Relaxed point defects in NdSb3Se6 (P21/m)

Each is one defect in a periodic cell, named by the atoms that it adds and removes. Nearby atoms may have rearranged, and its site needn't be the most stable one. Unless it was free, the lattice is the bulk crystal's, which may come from another functional.

One interstitial Bi atom (BiNd6Sb18Se36, charge -3), loosely relaxed in r2SCAN+rVV10:
61
Lattice="12.0259 0 0.2899 0 12.045 0 -3.0856 0 11.6801" pbc="T T T"
Nd 2.196 1.075 0.44
Nd 2.2 5.095 0.416
Nd 2.204 9.079 0.412
Se 4.56 7.093 0.738
Se 4.53 3.095 0.796
Se 4.51 11.096 0.782
Se 11.32 1.072 1.616
Se 11.31 5.044 1.559
Se 11.314 9.081 1.611
Sb 6.753 9.08 1.886
Sb 6.723 1.102 1.973
Sb 6.738 5.124 2.047
Se 8.467 7.114 2.527
Se 8.405 3.08 2.6
Se 8.417 11.139 2.564
Se 1.984 3.061 2.716
Se 1.988 7.088 2.698
Se 1.966 11.075 2.772
Sb -0.501 3.095 3.507
Sb -0.47 7.093 3.603
Sb -0.537 11.003 3.685
Se 5.391 7.579 4.246
Se 5.782 1.187 4.987
Sb 3.197 9.247 4.957
Sb 2.739 1.059 5.126
Sb 2.905 5.024 5.074
Bi 6.076 10.43 5.148
Se 5.879 4.687 5.268
Se 0.023 1.104 5.376
Se 0.132 5.075 5.391
Se 0.04 9.016 5.383
Se 8.758 7.117 6.467
Se 8.982 11.163 6.547
Se 8.797 2.996 6.604
Se 2.954 7.023 6.824
Sb 5.835 7.099 6.772
Se 2.893 3.057 6.886
Se 2.472 11.136 6.885
Sb 6.102 2.81 7.012
Sb 5.047 10.018 7.8
Sb 9.628 9.126 8.089
Sb 9.433 5.126 8.33
Sb 9.584 1.011 8.401
Se 7.006 5.069 9.243
Se 7.163 0.96 9.322
Se 7.285 9.103 9.303
Se 0.687 1.111 9.426
Se 0.7 5.101 9.365
Se 0.711 9.082 9.376
Sb 2.408 7.086 9.936
Sb 2.375 3.105 10.021
Sb 2.351 11.13 9.988
Se -2.177 3.107 10.346
Se -2.184 7.063 10.331
Se -2.124 11.102 10.376
Se 4.644 9.104 11.148
Se 4.591 1.057 11.187
Se 4.569 5.081 11.262
Nd 6.904 3.03 11.514
Nd 6.93 7.06 11.515
Nd 6.947 11.092 11.548

One interstitial Bi atom (BiNd6Sb18Se36, charge -1), loosely relaxed in r2SCAN+rVV10:
61
Lattice="12.0259 0 0.2899 0 12.045 0 -3.0856 0 11.6801" pbc="T T T"
Nd 2.214 1.041 0.446
Nd 2.229 5.042 0.471
Nd 2.216 9.078 0.451
Se 4.53 11.083 0.633
Se 4.515 3.023 0.728
Se 4.49 7.062 0.764
Sb 6.537 1.005 1.589
Se 11.264 1.044 1.643
Se 11.325 5.021 1.641
Se 11.323 9.087 1.629
Sb 6.697 5.084 2.026
Sb 6.669 9.09 2.017
Se 8.287 3.031 2.543
Se 8.304 11.114 2.49
Se 8.34 7.091 2.702
Se 1.93 3.015 2.784
Se 2.003 7.07 2.758
Se 1.865 11.134 2.785
Sb -0.625 3.065 3.494
Sb -0.658 11.039 3.534
Sb -0.466 7.081 3.609
Se 4.843 0.18 3.718
Sb 2.489 1.027 4.983
Bi 6.971 1.06 5.104
Sb 2.774 5.071 5.107
Sb 2.876 9.123 5.096
Se 6.023 5.138 5.168
Se 6.03 9.074 5.253
Se -0.247 1.019 5.365
Se 0.097 5.055 5.425
Se 0.139 9.086 5.411
Se 8.87 3.146 6.729
Se 8.922 7.06 6.668
Se 3.026 3.047 6.814
Se 8.927 10.953 6.775
Se 3.011 11.119 6.834
Se 3.008 7.096 6.859
Sb 6.085 3.179 6.96
Sb 6.224 7.089 6.975
Sb 6.22 11.057 7.102
Sb 9.648 1.072 8.467
Sb 9.54 5.104 8.552
Sb 9.58 9.006 8.557
Se 7.182 1.046 9.271
Se 0.71 1.053 9.296
Se 0.651 9.033 9.339
Se 0.655 5.065 9.365
Se 7.103 5.121 9.423
Se 7.131 8.97 9.41
Sb 2.358 11.043 9.837
Sb 2.365 3.059 9.909
Sb 2.333 7.052 9.987
Se -2.236 3.025 10.411
Se -2.222 11.094 10.406
Se -2.225 7.039 10.527
Se 4.592 1.028 10.822
Se 4.531 9.056 11.246
Se 4.525 5.076 11.25
Nd 6.812 3.041 11.54
Nd 6.84 11.077 11.522
Nd 6.826 7.055 11.672

One interstitial Bi atom (BiNd6Sb18Se36, charge +1), loosely relaxed in r2SCAN+rVV10:
61
Lattice="12.0259 0 0.2899 0 12.045 0 -3.0856 0 11.6801" pbc="T T T"
Nd 2.171 0.996 0.403
Nd 2.166 5.02 0.384
Nd 2.175 9.044 0.409
Se 4.463 3.006 0.74
Se 4.462 7.018 0.741
Se 4.468 11.036 0.77
Se 11.268 0.995 1.593
Se 11.28 5.014 1.553
Se 11.269 9.023 1.601
Sb 6.648 1.067 1.91
Sb 6.646 8.969 1.902
Sb 6.668 5.017 1.96
Se 8.35 3.027 2.565
Se 8.347 7.012 2.561
Se 8.306 11.039 2.579
Se 1.946 3.023 2.708
Se 1.939 7.011 2.707
Se 1.948 11.042 2.732
Sb -0.539 3.026 3.524
Sb -0.551 6.995 3.512
Sb -0.553 11.028 3.55
Se 5.734 1.488 4.804
Se 5.708 8.531 4.785
Sb 2.713 1.037 5.017
Sb 2.702 8.99 5.021
Sb 2.744 5.019 5.081
Se 5.973 5.013 5.146
Se 0.045 1.041 5.368
Se 0.065 5.01 5.382
Se 0.034 8.977 5.364
Bi 6.876 11.028 5.459
Se 8.871 3.015 6.547
Se 8.879 7.052 6.545
Se 9.405 11.066 6.586
Se 2.941 3.015 6.842
Sb 6.157 6.986 6.845
Se 2.939 11.035 6.773
Sb 6.141 3.054 6.859
Se 2.933 7.01 6.852
Sb 5.607 11.033 8.223
Sb 9.71 1.101 8.396
Sb 9.467 5.043 8.376
Sb 9.727 8.991 8.408
Se 7.17 0.974 9.194
Se 6.997 5.017 9.229
Se 7.181 9.06 9.197
Se 0.65 1.002 9.342
Se 0.608 5.016 9.328
Se 0.657 9.037 9.347
Sb 2.291 3.025 9.952
Sb 2.295 7.003 9.951
Sb 2.32 11.041 10.005
Se -2.329 3.003 10.325
Se -2.328 7.052 10.316
Se -2.248 11.039 10.309
Se 4.541 0.996 11.149
Se 4.541 9.041 11.137
Se 4.489 5.022 11.187
Nd 6.782 7.012 11.546
Nd 6.783 3.008 11.552
Nd 6.864 11.031 11.575

One interstitial Bi atom (BiNd6Sb18Se36, atomic moments summing to 0.5 μB), loosely relaxed in r2SCAN+rVV10:
61
Lattice="12.0259 0 0.2899 0 12.045 0 -3.0856 0 11.6801" pbc="T T T"
Nd 2.197 1.002 0.403
Nd 2.221 5.021 0.384
Nd 2.199 9.042 0.407
Se 4.505 3.001 0.743
Se 4.503 7.025 0.746
Se 4.485 11.037 0.807
Se 11.318 5.012 1.548
Se 11.293 0.998 1.589
Se 11.292 9.026 1.597
Sb 6.684 1.054 1.93
Sb 6.69 8.988 1.915
Sb 6.708 5.019 1.979
Se 8.391 3.023 2.556
Se 8.39 7.018 2.554
Se 8.354 11.042 2.559
Se 1.956 3.025 2.697
Se 1.948 7.014 2.694
Se 1.95 11.043 2.73
Sb -0.54 3.031 3.494
Sb -0.552 6.992 3.482
Sb -0.561 11.034 3.543
Se 5.727 1.537 4.788
Se 5.704 8.481 4.756
Sb 2.708 1.091 4.95
Sb 2.697 8.946 4.952
Sb 2.761 5.024 5.088
Se 5.963 5.021 5.224
Se 0.042 1.042 5.345
Se 0.034 8.982 5.339
Se 0.062 5.012 5.366
Bi 6.759 11.024 5.523
Se 8.844 2.999 6.566
Se 8.855 7.064 6.565
Se 9.31 11.055 6.615
Se 2.781 11.041 6.708
Se 2.913 3.017 6.83
Se 2.911 7.017 6.839
Sb 6.119 3.017 6.91
Sb 6.128 7.039 6.896
Sb 5.138 10.956 8.041
Sb 9.479 5.036 8.356
Sb 9.632 1.092 8.457
Sb 9.663 8.985 8.459
Se 7.149 0.961 9.224
Se 7.026 5.021 9.234
Se 7.181 9.062 9.246
Se 0.643 5.017 9.334
Se 0.687 1.002 9.354
Se 0.693 9.039 9.359
Sb 2.326 3.019 9.951
Sb 2.328 7.013 9.953
Sb 2.363 11.045 10.052
Se -2.254 7.019 10.347
Se -2.208 11.044 10.342
Se -2.26 3.031 10.352
Se 4.552 9.045 11.143
Se 4.546 0.993 11.156
Se 4.53 5.024 11.207
Nd 6.831 2.991 11.511
Nd 6.835 7.028 11.513
Nd 6.878 11.035 11.52

One interstitial Bi atom (BiNd6Sb18Se36, charge +1), loosely relaxed in HSE06:
61
Lattice="12.0259 0 0.2899 0 12.045 0 -3.0856 0 11.6801" pbc="T T T"
Nd 2.162 0.996 0.392
Nd 2.147 5.021 0.368
Nd 2.167 9.046 0.397
Se 4.449 3.007 0.725
Se 4.448 7.016 0.724
Se 4.455 11.036 0.746
Se 11.281 5.013 1.534
Se 11.278 0.996 1.571
Se 11.278 9.02 1.579
Sb 6.689 1.069 1.894
Sb 6.708 5.019 1.935
Sb 6.688 8.972 1.885
Se 1.945 3.026 2.65
Se 8.358 3.027 2.556
Se 1.939 7.009 2.649
Se 8.355 7.015 2.551
Se 8.295 11.041 2.586
Se 1.941 11.042 2.678
Sb -0.5 3.017 3.47
Sb -0.511 7.001 3.46
Sb -0.517 11.026 3.491
Se 5.759 8.523 4.839
Se 5.778 1.499 4.856
Sb 2.715 1.043 5.012
Sb 2.709 8.983 5.013
Sb 2.727 5.019 5.064
Se 5.99 5.013 5.178
Se 0.066 1.033 5.293
Se 0.083 5.01 5.297
Se 0.059 8.989 5.29
Bi 6.887 11.032 5.518
Se 8.844 3.017 6.633
Se 8.848 7.046 6.635
Se 9.393 11.062 6.629
Se 2.945 11.034 6.719
Se 2.899 3.022 6.795
Se 2.891 7.004 6.803
Sb 6.147 3.063 6.863
Sb 6.157 6.973 6.851
Sb 5.638 11.036 8.263
Sb 9.672 1.085 8.43
Sb 9.436 5.044 8.436
Sb 9.69 9.012 8.443
Se 7.162 0.945 9.231
Se 7.171 9.09 9.23
Se 0.6 5.016 9.349
Se 7.006 5.017 9.292
Se 0.643 0.999 9.366
Se 0.651 9.036 9.369
Sb 2.254 3.026 9.973
Sb 2.26 7 9.973
Sb 2.288 11.039 10.011
Se -2.353 2.986 10.337
Se -2.351 7.069 10.327
Se -2.262 11.037 10.323
Se 4.558 0.992 11.165
Se 4.502 5.022 11.191
Se 4.559 9.044 11.155
Nd 6.783 3.011 11.567
Nd 6.782 7.006 11.56
Nd 6.869 11.031 11.609

One interstitial Bi atom (BiNd6Sb18Se36, atomic moments summing to 0.5 μB), loosely relaxed in HSE06:
61
Lattice="12.0259 0 0.2899 0 12.045 0 -3.0856 0 11.6801" pbc="T T T"
Nd 2.193 1.002 0.394
Nd 2.21 5.025 0.369
Nd 2.194 9.044 0.397
Se 4.494 3.006 0.737
Se 4.493 7.023 0.737
Se 4.474 11.037 0.789
Se 11.334 5.014 1.533
Se 11.311 0.999 1.567
Se 11.309 9.027 1.575
Sb 6.732 1.053 1.907
Sb 6.756 5.021 1.949
Sb 6.739 8.991 1.894
Se 8.404 3.019 2.539
Se 8.402 7.023 2.537
Se 8.357 11.043 2.55
Se 1.962 3.026 2.654
Se 1.958 7.016 2.655
Se 1.95 11.044 2.685
Sb -0.501 3.024 3.435
Sb -0.51 6.998 3.424
Sb -0.521 11.035 3.478
Se 5.771 1.549 4.837
Se 5.747 8.462 4.798
Sb 2.711 1.11 4.951
Sb 2.698 8.929 4.952
Sb 2.743 5.021 5.077
Se 0.067 1.033 5.275
Se 0.085 5.013 5.276
Se 5.969 5.017 5.254
Se 0.056 8.997 5.27
Bi 6.753 11.022 5.566
Se 8.816 3.01 6.653
Se 8.821 7.053 6.651
Se 2.815 11.04 6.677
Se 9.263 11.055 6.663
Se 2.868 3.025 6.793
Se 2.864 7.009 6.798
Sb 6.127 3.027 6.913
Sb 6.13 7.022 6.894
Sb 5.114 10.927 8.034
Sb 9.453 5.041 8.417
Sb 9.58 1.078 8.496
Sb 9.61 9.009 8.491
Se 7.13 0.955 9.275
Se 7.039 5.021 9.295
Se 7.16 9.073 9.289
Se 0.678 1.001 9.374
Se 0.643 5.019 9.356
Se 0.682 9.038 9.379
Sb 2.291 3.019 9.982
Sb 2.293 7.014 9.983
Sb 2.317 11.041 10.063
Se -2.269 3.023 10.369
Se -2.265 7.033 10.362
Se -2.223 11.044 10.358
Se 4.566 9.049 11.15
Se 4.558 0.993 11.163
Se 4.547 5.023 11.205
Nd 6.84 2.99 11.519
Nd 6.842 7.028 11.523
Nd 6.88 11.036 11.539

One interstitial Bi atom (BiNd6Sb18Se36, charge -1), loosely relaxed in HSE06:
61
Lattice="12.0259 0 0.2899 0 12.045 0 -3.0856 0 11.6801" pbc="T T T"
Nd 2.212 1.044 0.439
Nd 2.208 9.079 0.442
Nd 2.219 5.044 0.467
Se 4.53 11.097 0.647
Se 4.509 3.014 0.717
Se 4.476 7.062 0.755
Sb 6.569 1.006 1.588
Se 11.283 1.045 1.62
Se 11.34 5.012 1.617
Se 11.338 9.095 1.605
Sb 6.742 5.078 1.998
Sb 6.717 9.092 1.986
Se 8.288 3.022 2.527
Se 8.306 11.122 2.481
Se 1.931 3.003 2.742
Se 2 7.075 2.707
Se 8.348 7.09 2.678
Se 1.887 11.137 2.741
Sb -0.586 3.046 3.44
Sb -0.434 7.08 3.544
Sb -0.607 11.058 3.481
Se 4.841 0.201 3.72
Sb 2.485 1.007 4.983
Bi 6.944 1.051 5.123
Sb 2.764 5.073 5.091
Sb 2.85 9.122 5.095
Se 6.056 5.146 5.205
Se -0.261 1.02 5.307
Se 0.122 5.06 5.333
Se 0.161 9.083 5.322
Se 6.044 9.072 5.278
Se 8.897 7.06 6.748
Se 3.026 3.056 6.761
Se 8.861 3.132 6.792
Se 2.976 7.092 6.813
Se 8.917 10.972 6.833
Se 2.976 11.101 6.808
Sb 6.126 3.195 6.96
Sb 6.232 7.093 6.977
Sb 6.254 11.031 7.089
Sb 9.612 1.083 8.534
Sb 9.504 5.093 8.594
Sb 9.543 9.023 8.601
Se 0.702 1.05 9.327
Se 7.169 1.041 9.318
Se 0.645 5.06 9.398
Se 0.644 9.041 9.372
Se 7.097 5.114 9.464
Se 7.127 8.978 9.451
Sb 2.325 3.058 9.939
Sb 2.32 11.047 9.878
Sb 2.295 7.051 10.012
Se -2.255 3.022 10.436
Se -2.236 11.101 10.429
Se -2.236 7.039 10.542
Se 4.602 1.028 10.866
Se 4.545 9.052 11.245
Se 4.537 5.077 11.251
Nd 6.841 11.077 11.538
Nd 6.812 3.039 11.556
Nd 6.838 7.052 11.684

One interstitial Bi atom (BiNd6Sb18Se36, charge -3), loosely relaxed in HSE06:
61
Lattice="12.0259 0 0.2899 0 12.045 0 -3.0856 0 11.6801" pbc="T T T"
Nd 2.18 1.078 0.43
Nd 2.175 5.093 0.411
Nd 2.193 9.076 0.402
Se 4.537 7.091 0.743
Se 4.517 3.093 0.788
Se 4.492 11.096 0.766
Se 11.307 5.044 1.549
Se 11.322 1.074 1.586
Se 11.324 9.08 1.582
Sb 6.77 1.097 1.942
Sb 6.814 9.095 1.872
Sb 6.776 5.126 2.006
Se 8.479 7.117 2.506
Se 8.444 11.138 2.544
Se 8.412 3.082 2.568
Se 1.987 3.066 2.674
Se 1.997 7.088 2.663
Se 1.992 11.06 2.728
Sb -0.467 3.074 3.45
Sb -0.424 7.109 3.566
Sb -0.463 10.985 3.626
Se 5.433 7.61 4.287
Se 5.781 1.212 5.01
Sb 3.243 9.271 4.994
Sb 2.734 1.06 5.136
Sb 2.892 5.02 5.086
Bi 6.06 10.452 5.16
Se 0.044 1.092 5.31
Se 5.877 4.705 5.304
Se 0.164 5.075 5.306
Se 0.034 9.022 5.326
Se 8.725 7.11 6.543
Se 8.997 11.158 6.6
Se 8.767 2.994 6.678
Se 2.945 6.998 6.808
Sb 5.781 7.075 6.771
Se 2.85 3.054 6.852
Se 2.461 11.153 6.869
Sb 6.108 2.815 7.004
Sb 5.032 10 7.803
Sb 9.57 9.118 8.116
Sb 9.553 0.988 8.435
Sb 9.401 5.138 8.385
Se 7.004 5.07 9.285
Se 7.253 9.113 9.317
Se 7.166 0.971 9.365
Se 0.68 1.097 9.442
Se 0.686 5.099 9.397
Se 0.704 9.084 9.394
Sb 2.332 3.098 10.046
Sb 2.356 7.083 9.983
Sb 2.322 11.122 10.017
Se -2.197 7.057 10.346
Se -2.17 3.107 10.353
Se -2.135 11.103 10.392
Se 4.612 1.066 11.195
Se 4.658 9.108 11.154
Se 4.583 5.076 11.26
Nd 6.932 3.037 11.519
Nd 6.942 7.055 11.523
Nd 6.961 11.095 11.554
